Relaxed structures from a DFT study of the reaction CCHCHCCHC* → CCHCHC* + CHC* on Rh(111) precovered with 3.0 I per nm²

They can include metastable forms and reference structures, such as a clean host or a free molecule. Learned potentials proposed many of the starting structures, and made any amorphous part.

A slab (I3Rh64), relaxed in rev-vdW-DF2 with the first 32 atoms held:
67
Lattice="10.7803 0 0 -5.3901 9.336 0 0 0 25" pbc="T T F"
Rh 0 1.556 6
Rh 2.695 1.556 6
Rh 5.39 1.556 6
Rh 8.085 1.556 6
Rh -1.347 3.89 6
Rh 1.347 3.89 6
Rh 4.043 3.89 6
Rh 6.738 3.89 6
Rh -2.695 6.224 6
Rh 0 6.224 6
Rh 2.695 6.224 6
Rh 5.39 6.224 6
Rh -4.043 8.558 6
Rh -1.348 8.558 6
Rh 1.348 8.558 6
Rh 4.043 8.558 6
Rh 1.347 0.778 8.2
Rh 4.043 0.778 8.2
Rh 6.738 0.778 8.2
Rh 9.433 0.778 8.2
Rh 0 3.112 8.2
Rh 2.695 3.112 8.2
Rh 5.39 3.112 8.2
Rh 8.085 3.112 8.2
Rh -1.347 5.446 8.2
Rh 1.347 5.446 8.2
Rh 4.043 5.446 8.2
Rh 6.738 5.446 8.2
Rh -2.695 7.78 8.2
Rh 0 7.78 8.2
Rh 2.695 7.78 8.2
Rh 5.39 7.78 8.2
Rh -0.005 0.011 10.377
Rh 2.69 0.007 10.355
Rh 5.388 0.01 10.367
Rh 8.086 0.011 10.368
Rh 1.341 2.34 10.368
Rh 4.044 2.345 10.39
Rh 6.732 2.337 10.368
Rh 9.427 2.333 10.382
Rh -0.006 4.662 10.365
Rh 2.694 4.666 10.381
Rh 5.394 4.67 10.378
Rh 8.082 4.656 10.389
Rh -1.351 7.004 10.354
Rh 1.352 7.003 10.37
Rh 4.04 7.004 10.365
Rh 6.727 6.997 10.372
Rh 2.701 1.526 12.527
Rh 1.36 3.906 12.542
Rh -2.695 6.25 12.525
Rh -0.026 6.264 12.521
Rh 1.332 8.545 12.513
Rh -4.032 8.556 12.521
Rh -1.364 8.552 12.521
Rh 4.042 8.574 12.524
Rh 0.012 1.504 12.568
Rh 5.351 1.532 12.571
Rh 8.086 1.528 12.573
Rh -1.371 3.937 12.559
Rh 4.022 3.868 12.555
Rh 6.747 3.906 12.576
Rh 2.641 6.265 12.556
Rh 5.429 6.261 12.563
I 6.704 2.264 14.736
I 0.039 3.122 14.704
I 4.009 5.529 14.699
